Relaxed structures from a DFT study of interstitial B at the coincidence interface of C54 TiSi2(001) with Ti-terminated TiN(111)

They can include metastable forms and reference structures, such as a clean host or a free molecule. Learned potentials proposed many of the starting structures, and made any amorphous part.

A slab (BN57Si84Ti118, net moment 8.5 μB), relaxed in r2SCAN with the first 59 atoms held:
260
Lattice="11.873 4.1324 0 2.3153 12.3972 0 0 0 33.44" pbc="T T F"
N 5.993 2.881 12.629
N 10.833 10.036 12.637
N 9.554 12.662 12.638
N 11.152 15.067 12.637
N 1.489 0.721 12.671
N 3.136 3.07 12.661
N 10.489 5.062 12.72
N 7.623 5.269 12.656
N 4.684 5.479 12.679
N 1.853 5.725 12.714
N 12.097 7.457 12.729
N 9.222 7.666 12.7
N 6.315 7.886 12.724
N 3.45 8.088 12.681
N 7.937 10.29 12.687
N 5.061 10.464 12.736
N 2.166 10.709 12.698
N 12.441 12.46 12.67
N 6.671 12.865 12.661
Ti 6.109 4.567 13.722
Ti 10.93 11.698 13.731
Ti 4.564 2.109 13.843
Ti 7.717 6.919 13.849
Ti 9.324 9.356 13.83
Ti 5.141 12.143 13.834
Ti 1.655 2.391 13.873
Ti 8.968 4.285 13.901
Ti 3.227 4.673 13.916
Ti 4.81 7.104 13.888
Ti 1.941 7.447 13.91
Ti 12.232 9.164 13.885
Ti 3.497 9.743 13.884
Ti 8.077 11.992 13.892
Ti 2.341 12.381 13.874
Ti 12.467 14.15 13.855
Ti 9.672 14.332 13.866
Ti 10.572 6.721 13.986
Ti 6.492 9.552 13.988
Si 6.182 6.657 16.047
Si 10.833 9.557 16.049
Si 13.532 13.508 16.039
Si 8.488 13.602 16.032
Si 1.203 1.204 16.094
Si 3.486 2.709 16.054
Si 8.522 5.519 16.061
Si 8.543 10.79 16.062
Si 3.856 11.013 16.078
Si 10.798 15.091 16.07
Ti 6.071 3.892 16.218
Si 3.765 5.577 16.19
Si 1.316 6.602 16.196
Ti 10.915 12.4 16.217
Ti 1.279 3.96 16.28
Ti 10.782 3.991 16.3
Ti 3.899 8.213 16.301
Ti 8.494 8.15 16.286
Ti 6.212 12.269 16.264
Si 6.184 9.599 16.443
Si 10.831 6.714 16.457
B 6.558 11.208 5.073
Ti 4.485 2.135 6.499
Ti 1.602 2.376 6.51
Ti 8.99 4.333 6.501
Ti 6.105 4.547 6.501
Ti 3.222 4.765 6.5
Ti 10.6 6.724 6.511
Ti 7.72 6.934 6.51
Ti 4.84 7.153 6.512
Ti 1.959 7.378 6.503
Ti 12.213 9.114 6.504
Ti 9.319 9.339 6.506
Ti 6.456 9.58 6.509
Ti 3.593 9.779 6.509
Ti 10.957 11.726 6.501
Ti 8.04 11.924 6.496
Ti 5.214 12.14 6.506
Ti 12.572 14.12 6.503
Ti 9.694 14.337 6.497
Ti 14.18 16.517 6.51
N 2.99 1.44 7.668
N 7.487 3.606 7.662
N 4.602 3.82 7.654
N 1.721 4.041 7.669
N 11.983 5.782 7.676
N 9.104 5.998 7.674
N 6.219 6.216 7.671
N 3.338 6.434 7.668
N 10.714 8.388 7.665
N 7.845 8.599 7.673
N 4.945 8.82 7.674
N 2.08 9.046 7.663
N 12.333 10.784 7.666
N 9.456 10.988 7.665
N 3.683 11.429 7.675
N 11.067 13.392 7.662
N 8.182 13.617 7.66
N 12.686 15.788 7.67
N 6.569 11.213 7.758
Ti 1.493 0.7 8.897
Ti 5.983 2.882 8.879
Ti 3.104 3.099 8.893
Ti 10.486 5.056 8.91
Ti 7.601 5.277 8.893
Ti 4.717 5.491 8.891
Ti 1.841 5.706 8.902
Ti 12.1 7.447 8.908
Ti 9.219 7.665 8.904
Ti 6.335 7.888 8.903
Ti 3.452 8.1 8.905
Ti 10.834 10.051 8.89
Ti 7.957 10.262 8.914
Ti 5.059 10.483 8.92
Ti 2.189 10.709 8.898
Ti 12.447 12.449 8.888
Ti 9.558 12.662 8.877
Ti 6.683 12.89 8.905
Ti 11.183 15.061 8.893
N 4.486 2.154 10.167
N 1.603 2.376 10.186
N 8.989 4.336 10.173
N 6.1 4.554 10.161
N 3.214 4.767 10.178
N 10.604 6.719 10.191
N 7.723 6.939 10.185
N 4.83 7.159 10.183
N 1.954 7.377 10.179
N 12.217 9.11 10.185
N 9.334 9.319 10.186
N 6.448 9.54 10.201
N 3.567 9.763 10.194
N 10.948 11.72 10.163
N 8.06 11.937 10.177
N 5.183 12.153 10.189
N 12.564 14.124 10.173
N 9.678 14.332 10.155
N 14.18 16.514 10.189
Ti 7.493 3.61 11.425
Ti 4.593 3.827 11.431
Ti 6.208 6.225 11.441
Ti 12.337 10.777 11.443
Ti 9.44 10.985 11.431
Ti 11.062 13.396 11.426
Ti 8.188 13.606 11.438
Ti 2.981 1.428 11.451
Ti 1.724 4.045 11.481
Ti 11.985 5.787 11.487
Ti 9.108 5.996 11.475
Ti 3.336 6.426 11.471
Ti 10.723 8.378 11.472
Ti 7.82 8.598 11.485
Ti 4.952 8.826 11.498
Ti 2.056 9.043 11.456
Ti 6.563 11.204 11.477
Ti 3.679 11.436 11.462
Ti 12.683 15.789 11.473
Ti 4.931 1.941 18.238
Ti 12.07 14.345 18.237
Si 7.369 3.344 18.294
Si 2.59 3.351 18.34
Si 4.872 4.685 18.309
Ti 7.311 6.073 18.319
Si 2.542 8.798 18.339
Ti 9.693 10.209 18.312
Si 2.58 11.59 18.326
Si 12.118 11.603 18.306
Si 4.856 12.963 18.309
Si 9.622 12.952 18.288
Si 9.637 4.721 18.384
Ti 2.557 6.073 18.389
Ti 12.09 6.053 18.427
Si 4.993 7.457 18.404
Si 9.683 7.468 18.428
Si 7.315 8.813 18.421
Si 12.008 8.812 18.392
Ti 4.905 10.231 18.41
Si 7.357 11.56 18.36
Si 4.995 3.319 20.443
Si 9.721 11.627 20.449
Si 7.243 12.961 20.447
Si 12.007 12.967 20.436
Ti 9.652 14.344 20.445
Si 0.164 0.521 20.523
Ti 2.573 1.944 20.486
Si 2.534 4.678 20.499
Si 7.272 4.663 20.471
Ti 4.941 6.047 20.496
Ti 9.694 6.063 20.528
Si 7.337 7.445 20.506
Si 2.59 7.471 20.491
Si 12.093 7.475 20.514
Si 4.907 8.807 20.504
Si 9.661 8.838 20.501
Ti 2.546 10.209 20.483
Ti 7.304 10.22 20.514
Ti 12.067 10.228 20.484
Si 4.959 11.633 20.508
Si 12.07 15.72 20.457
Si 1.353 2.626 22.627
Si 6.114 2.622 22.607
Ti 3.768 3.999 22.605
Ti 8.524 4.009 22.602
Si 1.403 5.388 22.626
Si 6.17 5.383 22.635
Si 8.464 6.744 22.612
Si 3.713 6.752 22.59
Ti 6.12 8.137 22.628
Ti 10.865 8.137 22.626
Si 3.767 9.535 22.597
Si 8.52 9.524 22.607
Si 6.069 10.893 22.636
Si 10.827 10.892 22.576
Ti 3.727 12.28 22.637
Ti 8.484 12.283 22.59
Ti 13.229 12.283 22.602
Si 6.139 13.657 22.602
Si 10.889 13.677 22.559
Si 13.192 15.031 22.63
Si 10.937 5.393 22.651
Si 3.757 2.615 24.733
Si 3.727 5.416 24.721
Si 8.492 5.406 24.735
Ti 3.741 8.138 24.716
Ti 8.479 8.132 24.734
Si 10.874 9.566 24.728
Si 3.758 10.857 24.739
Si 8.474 10.867 24.724
Ti 10.878 12.289 24.699
Si 8.549 13.644 24.74
Si 10.866 15 24.716
Si 1.415 1.274 24.759
Ti 1.366 4.003 24.811
Ti 6.134 3.998 24.827
Ti 10.911 4.014 24.84
Si 1.308 6.761 24.751
Si 6.053 6.761 24.77
Si 10.814 6.772 24.776
Si 6.176 9.531 24.772
Ti 6.117 12.288 24.799
Si 13.305 13.65 24.752
Ti 5.03 1.946 26.83
Si 11.876 8.86 26.847
Si 7.467 11.584 26.841
Si 2.756 3.243 26.886
Si 7.538 3.192 26.861
Si 4.749 4.826 26.863
Si 9.509 4.817 26.876
Ti 7.231 6.05 26.871
Ti 2.477 6.058 26.873
Ti 12.034 6.082 26.854
Si 4.858 7.522 26.931
Si 9.646 7.49 26.931
Si 2.611 8.757 26.922
Si 7.318 8.756 26.909
Ti 4.999 10.219 26.899
Ti 9.668 10.211 26.905
Si 2.74 11.466 26.871
Si 12.015 11.659 26.893
Si 9.731 12.921 26.907
Si 4.761 13.034 26.901
Ti 12.127 14.358 26.859

A slab (BN57Si84Ti118, net moment 9.9 μB), relaxed in r2SCAN with the first 59 atoms held:
260
Lattice="11.873 4.1324 0 2.3153 12.3972 0 0 0 33.44" pbc="T T F"
N 5.993 2.881 12.629
N 10.833 10.036 12.637
N 9.554 12.662 12.638
N 11.152 15.067 12.637
N 1.489 0.721 12.671
N 3.136 3.07 12.661
N 10.489 5.062 12.72
N 7.623 5.269 12.656
N 4.684 5.479 12.679
N 1.853 5.725 12.714
N 12.097 7.457 12.729
N 9.222 7.666 12.7
N 6.315 7.886 12.724
N 3.45 8.088 12.681
N 7.937 10.29 12.687
N 5.061 10.464 12.736
N 2.166 10.709 12.698
N 12.441 12.46 12.67
N 6.671 12.865 12.661
Ti 6.109 4.567 13.722
Ti 10.93 11.698 13.731
Ti 4.564 2.109 13.843
Ti 7.717 6.919 13.849
Ti 9.324 9.356 13.83
Ti 5.141 12.143 13.834
Ti 1.655 2.391 13.873
Ti 8.968 4.285 13.901
Ti 3.227 4.673 13.916
Ti 4.81 7.104 13.888
Ti 1.941 7.447 13.91
Ti 12.232 9.164 13.885
Ti 3.497 9.743 13.884
Ti 8.077 11.992 13.892
Ti 2.341 12.381 13.874
Ti 12.467 14.15 13.855
Ti 9.672 14.332 13.866
Ti 10.572 6.721 13.986
Ti 6.492 9.552 13.988
Si 6.182 6.657 16.047
Si 10.833 9.557 16.049
Si 13.532 13.508 16.039
Si 8.488 13.602 16.032
Si 1.203 1.204 16.094
Si 3.486 2.709 16.054
Si 8.522 5.519 16.061
Si 8.543 10.79 16.062
Si 3.856 11.013 16.078
Si 10.798 15.091 16.07
Ti 6.071 3.892 16.218
Si 3.765 5.577 16.19
Si 1.316 6.602 16.196
Ti 10.915 12.4 16.217
Ti 1.279 3.96 16.28
Ti 10.782 3.991 16.3
Ti 3.899 8.213 16.301
Ti 8.494 8.15 16.286
Ti 6.212 12.269 16.264
Si 6.184 9.599 16.443
Si 10.831 6.714 16.457
Ti 4.488 2.155 6.504
Ti 1.608 2.373 6.511
Ti 8.99 4.333 6.506
Ti 6.106 4.551 6.503
Ti 3.222 4.767 6.507
Ti 10.603 6.722 6.513
Ti 7.722 6.941 6.51
Ti 4.84 7.161 6.512
Ti 1.958 7.377 6.51
Ti 12.215 9.114 6.511
Ti 9.335 9.328 6.511
Ti 6.455 9.548 6.514
Ti 3.575 9.77 6.515
Ti 10.95 11.723 6.502
Ti 8.069 11.939 6.505
Ti 5.189 12.158 6.512
Ti 2.312 12.38 6.511
Ti 12.569 14.119 6.505
Ti 9.687 14.336 6.499
N 2.988 1.429 7.669
N 7.487 3.607 7.662
N 4.602 3.824 7.663
N 1.723 4.041 7.671
N 11.983 5.781 7.675
N 9.105 5.998 7.674
N 6.219 6.217 7.67
N 3.337 6.436 7.67
N 10.717 8.386 7.674
N 7.835 8.604 7.674
N 4.955 8.823 7.676
N 2.077 9.044 7.672
N 12.332 10.782 7.669
N 9.449 10.995 7.667
N 6.569 11.213 7.671
N 3.691 11.435 7.677
N 11.066 13.393 7.661
N 8.183 13.608 7.662
N 12.685 15.787 7.67
Ti 1.488 0.704 8.904
Ti 5.984 2.88 8.884
Ti 3.102 3.097 8.897
Ti 10.485 5.057 8.91
Ti 7.602 5.276 8.893
Ti 4.717 5.49 8.892
Ti 1.841 5.707 8.904
Ti 12.099 7.447 8.909
Ti 9.216 7.665 8.908
Ti 6.334 7.882 8.91
Ti 3.455 8.1 8.91
Ti 10.832 10.054 8.895
Ti 7.947 10.27 8.903
Ti 5.069 10.488 8.909
Ti 2.19 10.711 8.903
Ti 12.447 12.45 8.89
Ti 9.565 12.665 8.885
Ti 6.682 12.879 8.895
Ti 11.183 15.062 8.893
N 4.486 2.15 10.164
N 1.604 2.374 10.188
N 8.989 4.336 10.173
N 6.1 4.553 10.16
N 3.214 4.766 10.177
N 10.604 6.72 10.19
N 7.723 6.94 10.186
N 4.831 7.161 10.185
N 1.955 7.378 10.178
N 12.216 9.111 10.184
N 9.33 9.321 10.183
N 6.448 9.542 10.194
N 3.571 9.766 10.191
N 10.947 11.72 10.165
N 8.058 11.936 10.171
N 5.184 12.153 10.183
N 12.565 14.125 10.172
N 9.678 14.332 10.156
N 14.18 16.515 10.19
Ti 7.493 3.609 11.425
Ti 4.593 3.826 11.432
Ti 6.208 6.224 11.443
Ti 12.336 10.777 11.444
Ti 9.438 10.984 11.431
Ti 11.062 13.397 11.428
Ti 8.186 13.605 11.437
Ti 2.983 1.427 11.451
Ti 1.724 4.044 11.482
Ti 11.985 5.787 11.489
Ti 9.107 5.997 11.475
Ti 3.337 6.426 11.472
Ti 10.722 8.378 11.473
Ti 7.82 8.6 11.484
Ti 4.952 8.828 11.498
Ti 2.057 9.044 11.457
Ti 6.563 11.204 11.478
Ti 3.681 11.435 11.461
Ti 12.684 15.79 11.474
Ti 4.932 1.941 18.231
Ti 12.068 14.341 18.239
Si 7.368 3.344 18.285
Si 2.593 3.356 18.34
Si 4.876 4.69 18.309
Ti 7.313 6.074 18.314
Si 2.537 8.791 18.345
Ti 9.691 10.206 18.309
Si 2.577 11.588 18.331
Si 12.117 11.598 18.311
Si 9.621 12.943 18.282
Si 4.857 12.964 18.306
Si 9.642 4.723 18.384
Ti 2.558 6.073 18.396
Ti 12.093 6.054 18.43
Si 4.995 7.457 18.403
Si 9.684 7.467 18.43
Si 7.314 8.81 18.417
Si 12.01 8.812 18.398
Ti 4.899 10.228 18.409
Si 7.354 11.557 18.354
Si 4.986 3.321 20.427
Si 9.73 11.62 20.444
Si 7.24 12.959 20.428
Si 12.013 12.96 20.442
Ti 9.657 14.339 20.422
Si 0.166 0.52 20.528
Ti 2.566 1.948 20.483
Si 2.526 4.678 20.516
Si 7.28 4.663 20.454
Ti 4.927 6.054 20.497
Ti 9.695 6.067 20.531
Si 7.332 7.442 20.5
Si 2.592 7.467 20.517
Si 12.102 7.476 20.525
Si 4.897 8.805 20.507
Si 9.664 8.838 20.505
Ti 2.55 10.202 20.494
Ti 7.308 10.213 20.504
Ti 12.07 10.222 20.497
Si 4.946 11.633 20.502
Si 12.07 15.719 20.452
Si 6.122 2.604 22.552
Ti 3.785 4.006 22.61
Ti 8.521 4.013 22.592
Si 6.174 5.393 22.575
Si 10.953 5.408 22.648
Si 3.693 6.735 22.648
Si 8.473 6.766 22.62
Ti 6.115 8.133 22.619
Ti 10.87 8.137 22.631
Si 3.754 9.5 22.639
Si 8.518 9.525 22.616
Si 6.061 10.875 22.585
Si 10.82 10.873 22.581
Ti 3.733 12.279 22.647
Ti 8.473 12.27 22.567
Ti 13.212 12.271 22.622
Si 6.13 13.666 22.573
Si 10.879 13.681 22.552
Si 13.189 15.041 22.614
Si 1.361 2.634 22.675
Si 1.415 5.38 22.668
Si 3.789 2.581 24.726
Ti 6.15 3.997 24.685
Si 8.543 5.405 24.729
Si 6.107 6.725 24.725
Si 6.099 9.542 24.729
Si 10.862 9.553 24.742
Si 8.416 10.895 24.718
Ti 6.106 12.264 24.693
Ti 10.845 12.282 24.681
Si 8.544 13.659 24.698
Si 13.22 13.695 24.738
Si 10.808 15.019 24.725
Si 1.496 1.26 24.819
Ti 10.919 4.026 24.813
Si 3.808 5.354 24.806
Si 1.275 6.763 24.805
Si 10.87 6.771 24.793
Ti 3.699 8.114 24.837
Ti 8.486 8.147 24.768
Si 3.697 10.858 24.757
Ti 1.399 4.01 24.901
Si 7.356 3.41 26.841
Si 7.154 8.861 26.824
Ti 9.536 10.197 26.845
Ti 5.12 1.906 26.857
Si 5.06 4.632 26.924
Si 9.571 4.775 26.868
Ti 2.51 6.004 26.887
Ti 7.345 6.116 26.872
Ti 12.155 6.161 26.906
Si 5.067 7.314 26.859
Si 9.744 7.413 26.899
Si 2.3 8.9 26.88
Ti 4.885 10.143 26.892
Si 2.721 11.566 26.893
Si 7.239 11.629 26.882
Si 11.914 11.665 26.94
Si 9.714 12.849 26.872
Si 5.057 12.869 26.95
Ti 11.996 14.408 26.88
Si 2.983 3.13 27.004
Si 11.698 9.017 27.028
B 1.415 4.018 27.426

A slab (BN57Si84Ti118, net moment 9.8 μB), relaxed in r2SCAN with the first 59 atoms held:
260
Lattice="11.873 4.1324 0 2.3153 12.3972 0 0 0 33.44" pbc="T T F"
N 5.993 2.881 12.629
N 10.833 10.036 12.637
N 9.554 12.662 12.638
N 11.152 15.067 12.637
N 1.489 0.721 12.671
N 3.136 3.07 12.661
N 10.489 5.062 12.72
N 7.623 5.269 12.656
N 4.684 5.479 12.679
N 1.853 5.725 12.714
N 12.097 7.457 12.729
N 9.222 7.666 12.7
N 6.315 7.886 12.724
N 3.45 8.088 12.681
N 7.937 10.29 12.687
N 5.061 10.464 12.736
N 2.166 10.709 12.698
N 12.441 12.46 12.67
N 6.671 12.865 12.661
Ti 6.109 4.567 13.722
Ti 10.93 11.698 13.731
Ti 4.564 2.109 13.843
Ti 7.717 6.919 13.849
Ti 9.324 9.356 13.83
Ti 5.141 12.143 13.834
Ti 1.655 2.391 13.873
Ti 8.968 4.285 13.901
Ti 3.227 4.673 13.916
Ti 4.81 7.104 13.888
Ti 1.941 7.447 13.91
Ti 12.232 9.164 13.885
Ti 3.497 9.743 13.884
Ti 8.077 11.992 13.892
Ti 2.341 12.381 13.874
Ti 12.467 14.15 13.855
Ti 9.672 14.332 13.866
Ti 10.572 6.721 13.986
Ti 6.492 9.552 13.988
Si 6.182 6.657 16.047
Si 10.833 9.557 16.049
Si 13.532 13.508 16.039
Si 8.488 13.602 16.032
Si 1.203 1.204 16.094
Si 3.486 2.709 16.054
Si 8.522 5.519 16.061
Si 8.543 10.79 16.062
Si 3.856 11.013 16.078
Si 10.798 15.091 16.07
Ti 6.071 3.892 16.218
Si 3.765 5.577 16.19
Si 1.316 6.602 16.196
Ti 10.915 12.4 16.217
Ti 1.279 3.96 16.28
Ti 10.782 3.991 16.3
Ti 3.899 8.213 16.301
Ti 8.494 8.15 16.286
Ti 6.212 12.269 16.264
Si 6.184 9.599 16.443
Si 10.831 6.714 16.457
Ti 4.488 2.155 6.504
Ti 1.608 2.373 6.511
Ti 8.991 4.333 6.507
Ti 6.106 4.551 6.503
Ti 3.222 4.767 6.507
Ti 10.603 6.722 6.513
Ti 7.723 6.941 6.51
Ti 4.84 7.161 6.512
Ti 1.958 7.377 6.51
Ti 12.215 9.113 6.511
Ti 9.335 9.328 6.511
Ti 6.455 9.548 6.514
Ti 3.575 9.77 6.515
Ti 10.95 11.723 6.503
Ti 8.069 11.938 6.505
Ti 5.189 12.158 6.512
Ti 2.312 12.379 6.511
Ti 12.569 14.119 6.505
Ti 9.687 14.336 6.499
N 2.988 1.429 7.669
N 7.487 3.607 7.662
N 4.603 3.824 7.663
N 1.723 4.041 7.671
N 11.983 5.781 7.675
N 9.105 5.998 7.674
N 6.219 6.217 7.67
N 3.337 6.436 7.67
N 10.717 8.386 7.674
N 7.835 8.603 7.674
N 4.955 8.823 7.676
N 2.077 9.044 7.673
N 12.332 10.781 7.669
N 9.449 10.995 7.667
N 6.569 11.213 7.671
N 3.691 11.435 7.677
N 11.066 13.393 7.662
N 8.183 13.608 7.662
N 12.685 15.787 7.67
Ti 1.488 0.704 8.904
Ti 5.984 2.88 8.884
Ti 3.102 3.097 8.897
Ti 10.485 5.057 8.91
Ti 7.602 5.276 8.893
Ti 4.717 5.49 8.892
Ti 1.841 5.706 8.904
Ti 12.099 7.447 8.909
Ti 9.216 7.665 8.908
Ti 6.334 7.881 8.91
Ti 3.455 8.1 8.91
Ti 10.832 10.054 8.895
Ti 7.947 10.269 8.903
Ti 5.069 10.488 8.909
Ti 2.19 10.711 8.903
Ti 12.447 12.45 8.89
Ti 9.564 12.664 8.885
Ti 6.682 12.879 8.895
Ti 11.183 15.062 8.893
N 4.486 2.15 10.164
N 1.604 2.374 10.187
N 8.989 4.336 10.173
N 6.1 4.553 10.16
N 3.214 4.766 10.177
N 10.604 6.72 10.19
N 7.723 6.94 10.186
N 4.831 7.16 10.185
N 1.955 7.378 10.178
N 12.216 9.111 10.184
N 9.331 9.321 10.183
N 6.448 9.542 10.194
N 3.571 9.765 10.191
N 10.947 11.72 10.165
N 8.058 11.936 10.171
N 5.184 12.152 10.183
N 12.565 14.125 10.173
N 9.678 14.332 10.156
N 14.18 16.515 10.19
Ti 7.493 3.609 11.426
Ti 4.593 3.826 11.432
Ti 6.208 6.224 11.443
Ti 12.337 10.777 11.444
Ti 9.438 10.984 11.431
Ti 11.062 13.396 11.428
Ti 8.186 13.605 11.437
Ti 2.983 1.427 11.451
Ti 1.724 4.044 11.482
Ti 11.985 5.787 11.489
Ti 9.107 5.996 11.475
Ti 3.337 6.426 11.472
Ti 10.723 8.378 11.472
Ti 7.82 8.6 11.484
Ti 4.952 8.828 11.498
Ti 2.057 9.044 11.458
Ti 6.563 11.204 11.478
Ti 3.681 11.436 11.461
Ti 12.684 15.79 11.473
Ti 4.931 1.94 18.241
Ti 12.071 14.346 18.235
Si 2.591 3.349 18.34
Si 7.369 3.347 18.297
Si 4.872 4.683 18.313
Ti 7.311 6.074 18.323
Si 2.54 8.795 18.335
Ti 9.693 10.209 18.311
Si 2.581 11.593 18.322
Si 12.118 11.603 18.304
Si 4.854 12.962 18.31
Si 9.622 12.953 18.29
Si 9.638 4.725 18.387
Ti 2.557 6.071 18.387
Ti 12.092 6.054 18.421
Si 4.992 7.454 18.406
Si 9.686 7.468 18.431
Si 7.314 8.813 18.422
Si 12.009 8.811 18.39
Ti 4.901 10.23 18.407
Si 7.356 11.558 18.362
Si 4.997 3.32 20.45
Si 12.001 12.968 20.429
Ti 9.647 14.345 20.448
Si 0.159 0.523 20.512
Ti 2.576 1.943 20.489
Si 2.536 4.678 20.5
Si 7.267 4.664 20.482
Ti 4.942 6.049 20.501
Ti 9.685 6.069 20.538
Si 7.341 7.449 20.516
Si 2.591 7.47 20.484
Si 12.097 7.473 20.509
Si 4.907 8.807 20.504
Si 9.656 8.838 20.502
Ti 2.544 10.21 20.473
Ti 7.306 10.217 20.518
Ti 12.066 10.226 20.48
Si 4.955 11.635 20.496
Si 9.719 11.626 20.454
Si 7.24 12.958 20.452
Si 12.061 15.722 20.456
Si 1.355 2.624 22.629
Si 6.115 2.62 22.627
Ti 3.769 4.002 22.609
Ti 8.522 4.012 22.607
Si 1.403 5.386 22.622
Si 10.938 5.394 22.638
Si 3.705 6.752 22.588
Ti 6.116 8.13 22.634
Ti 10.867 8.136 22.616
Si 3.753 9.54 22.586
Si 8.501 9.509 22.64
Si 6.082 10.905 22.632
Si 10.829 10.881 22.569
Ti 3.726 12.282 22.62
Ti 8.475 12.286 22.599
Ti 13.225 12.281 22.584
Si 6.136 13.658 22.616
Si 10.887 13.673 22.558
Si 13.187 15.029 22.614
Si 6.173 5.394 22.652
Si 8.462 6.759 22.652
Si 1.447 1.253 24.746
Si 3.779 2.611 24.741
Si 3.717 5.418 24.718
Si 1.299 6.782 24.733
Ti 3.733 8.145 24.712
Si 6.027 9.539 24.688
Si 10.859 9.544 24.718
Si 3.735 10.876 24.723
Si 8.564 10.888 24.676
Ti 10.861 12.274 24.694
Si 13.298 13.639 24.732
Si 10.873 14.992 24.71
Ti 1.365 4.004 24.821
Ti 6.139 4.005 24.833
Ti 10.914 4.014 24.822
Si 8.499 5.402 24.754
Si 6.04 6.769 24.826
Si 10.827 6.769 24.751
Ti 8.454 8.141 24.822
Ti 6.137 12.281 24.805
Si 8.556 13.645 24.796
B 7.299 10.208 26.182
Ti 12.081 6.08 26.82
Ti 5.058 2.011 26.868
Si 7.556 3.114 26.863
Si 2.782 3.264 26.873
Si 9.509 4.751 26.881
Si 4.73 4.907 26.871
Ti 2.439 6.048 26.852
Ti 7.229 6.003 26.885
Si 9.836 7.451 26.924
Si 2.547 8.743 26.884
Si 11.873 8.94 26.856
Ti 4.965 10.215 26.881
Ti 9.625 10.209 26.871
Si 2.722 11.492 26.856
Si 12.034 11.674 26.878
Si 4.772 12.976 26.917
Ti 12.153 14.365 26.852
Si 4.772 7.544 26.999
Si 9.815 12.879 26.978
Si 7.71 8.481 27.394
Si 6.896 11.934 27.379
